Relaxed structures: P4/mmm TiAlN2(001) [rock salt (100)] on Fm-3m MgO(100)

5 cells of TiAlN2(001) on 5 of MgO(100), with [1-20] along [01-3]; the film is strained by +1.2% and +1.2% in the plane and −0.6% along its normal. The learned potential PET-MAD placed the film on the substrate, for up to three pairs of terminations. DFT then relaxed up to 6 Å on each side of the interface, with the rest of the substrate held and the rest of the film rigid, and the same atoms of each slab alone.

The interface (15 Al, 45 Mg, 30 N, 45 O and 15 Ti atoms), relaxed in r2SCAN+rVV10:
150
Lattice="2.9591 5.9181 0 -5.9181 2.9591 0 0 0 43.2" pbc="T T F"
O -1.482 1.479 6.649
O -4.441 4.438 6.649
O -1.482 4.438 6.649
O 1.477 4.438 6.649
O -1.482 7.397 6.649
Mg -2.962 2.959 6.665
Mg -0.003 2.959 6.665
Mg -2.962 5.918 6.665
Mg -0.003 5.918 6.665
Mg 2.956 5.918 6.665
Mg -1.482 1.479 8.753
O -2.962 2.958 8.772
O -0.003 2.959 8.772
Mg -4.441 4.439 8.753
Mg -1.482 4.439 8.753
Mg 1.477 4.439 8.753
O -2.962 5.918 8.772
O -0.003 5.918 8.772
O 2.956 5.918 8.772
Mg -1.482 7.397 8.753
Mg -2.961 2.959 10.847
Mg -0.002 2.959 10.847
Mg -2.961 5.918 10.847
Mg -0.002 5.918 10.847
Mg 2.957 5.918 10.847
O -1.481 1.479 10.865
O -4.44 4.438 10.865
O -1.481 4.438 10.865
O 1.478 4.438 10.865
O -1.481 7.397 10.865
O 0 0 12.947
Mg -1.48 1.48 12.947
O -2.959 2.959 12.947
O 0 2.959 12.947
Mg -4.439 4.439 12.947
Mg -1.48 4.439 12.947
Mg 1.48 4.439 12.947
O -2.959 5.918 12.947
O 0 5.918 12.947
Mg -1.48 7.398 12.947
Mg 0 0 15.04
O -1.48 1.48 15.04
Mg -2.959 2.959 15.04
Mg 0 2.959 15.04
O -4.439 4.439 15.04
O -1.48 4.439 15.04
O 1.48 4.439 15.04
Mg -2.959 5.918 15.04
Mg 0 5.918 15.04
O -1.48 7.398 15.04
O 0 0 17.132
Mg -1.48 1.48 17.132
O -2.959 2.959 17.132
O 0 2.959 17.132
Mg -4.439 4.439 17.132
Mg -1.48 4.439 17.132
Mg 1.48 4.439 17.132
O -2.959 5.918 17.132
O 0 5.918 17.132
Mg -1.48 7.398 17.132
Mg -0.005 0.005 19.227
O -1.481 1.476 19.235
Mg -2.954 2.964 19.227
Mg 0.001 2.959 19.234
O -4.434 4.436 19.235
O -1.483 4.441 19.235
O 1.482 4.443 19.235
Mg -2.963 5.913 19.227
Mg 0.006 5.913 19.227
O -1.479 7.398 19.206
Mg -1.478 7.398 21.225
Mg -1.462 1.494 21.348
O -2.992 2.937 21.345
O 0.001 2.959 21.297
Mg -1.464 4.422 21.348
Mg 1.464 4.424 21.348
Mg -4.452 4.455 21.348
O -2.924 5.941 21.345
O -0.021 5.952 21.345
O -2.935 8.843 21.345
O -1.474 1.483 23.394
Mg -2.955 2.993 23.438
O -4.441 4.443 23.394
O -1.475 4.434 23.394
O 1.477 4.435 23.395
Mg -2.96 5.884 23.437
Mg 0.036 5.915 23.437
Mg 2.926 5.921 23.438
Mg 0.002 2.959 23.594
O -1.476 7.397 23.922
Al -1.473 7.396 25.851
N 0.007 2.958 26.144
N -4.103 3.534 26.228
N -1.8 5.341 26.228
N 0.584 7.068 26.228
N -3.528 7.725 26.228
Al -0.33 0.894 26.388
Al -2.057 3.296 26.388
Al 0.347 5.023 26.388
Al -3.846 5.578 26.388
N -0.298 0.901 28.365
Ti 0.008 2.958 28.379
N -2.048 3.264 28.365
Ti -4.13 3.47 28.356
N 0.314 5.014 28.365
Ti -1.771 5.404 28.356
N -3.854 5.611 28.365
Ti 0.521 7.096 28.355
Ti -3.464 7.697 28.356
N -1.471 7.396 28.462
Al -0.296 0.887 30.434
N 0.008 2.958 30.45
Al -2.062 3.262 30.434
Al 0.313 5.029 30.434
Al -3.839 5.613 30.434
N -2.349 1.183 30.456
N -4.135 3.559 30.456
N 2.366 4.732 30.456
N -1.766 5.315 30.456
Al -1.471 7.396 30.478
N -0.288 0.887 32.529
Ti -2.359 1.183 32.529
Ti 0.008 2.958 32.529
N -2.063 3.254 32.529
Ti -4.134 3.55 32.529
N 0.304 5.029 32.529
Ti -1.767 5.325 32.529
N -3.838 5.621 32.529
N -1.471 7.396 32.529
Ti -3.542 7.692 32.529
Al -0.287 0.886 34.593
N -2.36 1.181 34.593
N 0.007 2.957 34.593
Al -2.063 3.253 34.593
N -4.136 3.549 34.593
Al 0.305 5.029 34.593
N -1.768 5.324 34.593
Al -3.838 5.621 34.593
Al -1.471 7.396 34.593
N -3.544 7.691 34.593
N -0.292 0.884 36.626
Ti 0.003 2.955 36.584
N -2.067 3.252 36.626
Ti -4.14 3.547 36.584
N 0.3 5.027 36.626
Ti -1.772 5.322 36.584
N -3.843 5.619 36.626
Ti 0.595 7.098 36.584
N -1.476 7.394 36.626
Ti -3.548 7.689 36.584

The strained slab of P4/mmm TiAlN2(001) [rock salt (100)] alone (15 Al, 30 N and 15 Ti atoms), relaxed in r2SCAN+rVV10:
60
Lattice="2.9591 5.9181 0 -5.9181 2.9591 0 0 0 24" pbc="T T F"
N -2.357 1.182 6.781
N 0.011 2.958 6.781
N -4.132 3.549 6.781
N -1.765 5.325 6.781
N -3.54 7.692 6.781
Al -0.285 0.886 6.893
Al -2.06 3.254 6.893
Al 0.307 5.029 6.893
Al -3.835 5.621 6.893
Al -1.468 7.396 6.893
N -0.285 0.886 8.925
Ti -2.356 1.182 8.921
Ti 0.011 2.958 8.921
N -2.06 3.253 8.925
Ti -4.131 3.549 8.921
N 0.307 5.029 8.925
Ti -1.764 5.325 8.921
N -3.835 5.621 8.925
N -1.468 7.396 8.925
Ti -3.54 7.692 8.921
Al -0.284 0.886 11.001
N -2.356 1.182 11.01
N 0.012 2.958 11.01
Al -2.06 3.254 11.001
N -4.131 3.549 11.01
Al 0.307 5.029 11.001
N -1.764 5.325 11.01
Al -3.835 5.621 11.001
Al -1.468 7.396 11.001
N -3.539 7.692 11.01
N -0.284 0.886 13.086
Ti -2.355 1.182 13.086
Ti 0.012 2.958 13.086
N -2.06 3.254 13.086
Ti -4.131 3.55 13.086
N 0.308 5.029 13.086
Ti -1.764 5.325 13.086
N -3.835 5.621 13.086
N -1.468 7.396 13.086
Ti -3.539 7.692 13.086
Al -0.284 0.886 15.149
N -2.357 1.181 15.149
N 0.011 2.957 15.149
Al -2.059 3.253 15.149
N -4.132 3.549 15.149
Al 0.308 5.029 15.149
N -1.765 5.324 15.149
Al -3.835 5.621 15.149
Al -1.467 7.396 15.149
N -3.54 7.691 15.149
Ti 0.007 2.955 17.14
Ti -4.136 3.547 17.14
Ti -1.769 5.322 17.14
Ti 0.598 7.098 17.14
Ti -3.544 7.689 17.14
N -0.289 0.884 17.182
N -2.064 3.251 17.182
N 0.303 5.027 17.182
N -3.839 5.619 17.182
N -1.472 7.394 17.182

The interface (15 Al, 45 Mg, 30 N, 45 O and 15 Ti atoms), relaxed in r2SCAN+rVV10:
150
Lattice="2.9591 5.9181 0 -5.9181 2.9591 0 0 0 43.2" pbc="T T F"
O -1.482 1.479 6.589
Mg -2.962 2.959 6.605
Mg -0.003 2.959 6.605
O -4.441 4.438 6.589
O -1.482 4.438 6.589
O 1.477 4.438 6.589
Mg -2.962 5.918 6.605
Mg -0.003 5.918 6.605
Mg 2.956 5.918 6.605
O -1.482 7.397 6.589
Mg -1.482 1.479 8.694
O -2.962 2.958 8.712
O -0.003 2.959 8.712
Mg -4.441 4.439 8.694
Mg -1.482 4.439 8.694
Mg 1.477 4.439 8.694
O -2.962 5.918 8.712
O -0.003 5.918 8.712
O 2.956 5.918 8.712
Mg -1.482 7.397 8.694
O -1.481 1.479 10.806
Mg -2.961 2.959 10.788
Mg -0.002 2.959 10.788
O -4.44 4.438 10.806
O -1.481 4.438 10.806
O 1.478 4.438 10.806
Mg -2.961 5.918 10.788
Mg -0.002 5.918 10.788
Mg 2.957 5.918 10.788
O -1.481 7.397 10.806
O 0 0 12.888
Mg -1.48 1.48 12.888
O -2.959 2.959 12.888
O 0 2.959 12.888
Mg -4.439 4.439 12.888
Mg -1.48 4.439 12.888
Mg 1.48 4.439 12.888
O -2.959 5.918 12.888
O 0 5.918 12.888
Mg -1.48 7.398 12.888
Mg 0 0 14.98
O -1.48 1.48 14.98
Mg -2.959 2.959 14.98
Mg 0 2.959 14.98
O -4.439 4.439 14.98
O -1.48 4.439 14.98
O 1.48 4.439 14.98
Mg -2.959 5.918 14.98
Mg 0 5.918 14.98
O -1.48 7.398 14.98
O 0 0 17.073
Mg -1.48 1.48 17.073
O -2.959 2.959 17.073
O 0 2.959 17.073
Mg -4.439 4.439 17.073
Mg -1.48 4.439 17.073
Mg 1.48 4.439 17.073
O -2.959 5.918 17.073
O 0 5.918 17.073
Mg -1.48 7.398 17.073
O -1.479 1.479 19.168
Mg -5.917 2.959 19.171
Mg -2.959 2.959 19.171
Mg 0.001 2.96 19.171
O -4.438 4.436 19.177
O -1.477 4.439 19.177
O 1.478 4.438 19.177
Mg -2.959 5.918 19.171
Mg 0 5.917 19.171
O -1.479 7.4 19.177
Mg -1.478 1.479 21.246
O -0.01 0.015 21.278
O -2.947 2.943 21.279
O -0.015 2.948 21.278
Mg -4.424 4.445 21.281
Mg 1.487 4.424 21.281
Mg -1.485 4.453 21.281
O -2.958 5.918 21.258
O 0.016 5.929 21.279
Mg -1.493 7.391 21.281
Mg -2.968 2.938 23.352
Mg -5.907 2.979 23.354
Mg -0.02 2.969 23.354
O -4.412 4.433 23.37
O 1.475 4.412 23.369
O -1.472 4.463 23.372
Mg -2.958 5.917 23.439
Mg 0.022 5.908 23.353
O -1.504 7.404 23.372
O -1.478 1.478 23.54
Ti -1.469 1.465 26.133
N -2.947 5.903 26.197
Ti 0.921 3.277 26.283
N -1.167 3.531 26.272
Ti -3.281 3.854 26.284
N -5.318 4.123 26.272
N 1.191 5.315 26.273
Ti -0.898 5.568 26.282
N -0.576 7.682 26.273
Ti -2.612 7.953 26.28
Al 0.576 1.17 28.285
N -1.468 1.464 28.267
Al -3.512 1.757 28.285
N 0.905 3.234 28.296
Al -1.174 3.508 28.286
N -3.237 3.837 28.296
Al 1.198 5.339 28.285
N -0.882 5.612 28.296
Al -2.947 5.903 28.313
N -2.656 7.968 28.295
Ti -1.467 1.464 30.378
Ti 0.898 3.241 30.366
N -1.172 3.533 30.369
Ti -3.245 3.83 30.366
N -5.317 4.128 30.369
N 1.196 5.313 30.369
Ti -0.874 5.605 30.366
N -2.947 5.903 30.374
N -0.577 7.678 30.369
Ti -2.649 7.976 30.366
N -1.467 1.464 32.443
N 0.9 3.239 32.443
Al -1.171 3.535 32.443
N -3.243 3.831 32.443
Al -5.314 4.127 32.443
Al 1.196 5.311 32.443
N -0.876 5.607 32.443
Al -2.947 5.903 32.443
Al -0.58 7.678 32.443
N -2.651 7.974 32.443
Ti -1.469 1.463 34.511
Ti 0.899 3.239 34.511
N -1.173 3.535 34.502
Ti -3.244 3.83 34.511
N -5.315 4.126 34.502
N 1.195 5.31 34.502
Ti -0.877 5.606 34.511
N -2.948 5.902 34.502
N -0.581 7.677 34.502
Ti -2.652 7.973 34.511
N -1.473 1.463 36.649
N 0.894 3.238 36.649
Al -1.171 3.538 36.561
N -3.248 3.83 36.649
Al -5.314 4.13 36.561
Al 1.196 5.314 36.561
N -0.881 5.605 36.649
Al -2.946 5.905 36.561
Al -0.579 7.681 36.561
N -2.657 7.973 36.649

The strained slab of P4/mmm TiAlN2(001) [rock salt (100)] alone (15 Al, 30 N and 15 Ti atoms), relaxed in r2SCAN+rVV10:
60
Lattice="2.9591 5.9181 0 -5.9181 2.9591 0 0 0 24" pbc="T T F"
Ti -1.465 1.464 6.812
Ti 0.902 3.24 6.812
N -1.169 3.536 6.777
Ti -3.24 3.832 6.812
N -5.312 4.127 6.777
N 1.198 5.311 6.777
Ti -0.873 5.607 6.812
N -2.944 5.903 6.777
N -0.577 7.678 6.777
Ti -2.648 7.974 6.812
N -1.464 1.464 8.823
N 0.902 3.24 8.823
Al -1.169 3.536 8.833
N -3.24 3.832 8.823
Al -5.311 4.128 8.832
Al 1.198 5.311 8.832
N -0.873 5.607 8.823
Al -2.944 5.903 8.832
Al -0.577 7.678 8.832
N -2.648 7.975 8.823
Ti -1.465 1.464 10.906
Ti 0.903 3.24 10.906
N -1.169 3.536 10.901
Ti -3.24 3.832 10.906
N -5.312 4.128 10.901
N 1.198 5.311 10.901
Ti -0.873 5.607 10.906
N -2.944 5.903 10.902
N -0.577 7.678 10.902
Ti -2.648 7.974 10.906
N -1.465 1.464 12.98
N 0.903 3.24 12.98
Al -1.169 3.536 12.98
N -3.24 3.832 12.98
Al -5.312 4.128 12.98
Al 1.198 5.311 12.98
N -0.873 5.607 12.98
Al -2.944 5.903 12.98
Al -0.577 7.678 12.98
N -2.648 7.974 12.98
Ti -1.466 1.463 15.047
Ti 0.901 3.239 15.047
N -1.17 3.535 15.038
Ti -3.241 3.831 15.047
N -5.312 4.127 15.038
N 1.198 5.31 15.038
Ti -0.874 5.606 15.047
N -2.945 5.902 15.038
N -0.578 7.678 15.038
Ti -2.649 7.973 15.047
Al -1.168 3.538 17.097
Al -5.311 4.13 17.097
Al 1.199 5.314 17.097
Al -2.944 5.906 17.097
Al -0.577 7.681 17.097
N -1.47 1.463 17.185
N 0.897 3.239 17.185
N -3.246 3.83 17.185
N -0.878 5.606 17.185
N -2.654 7.973 17.185
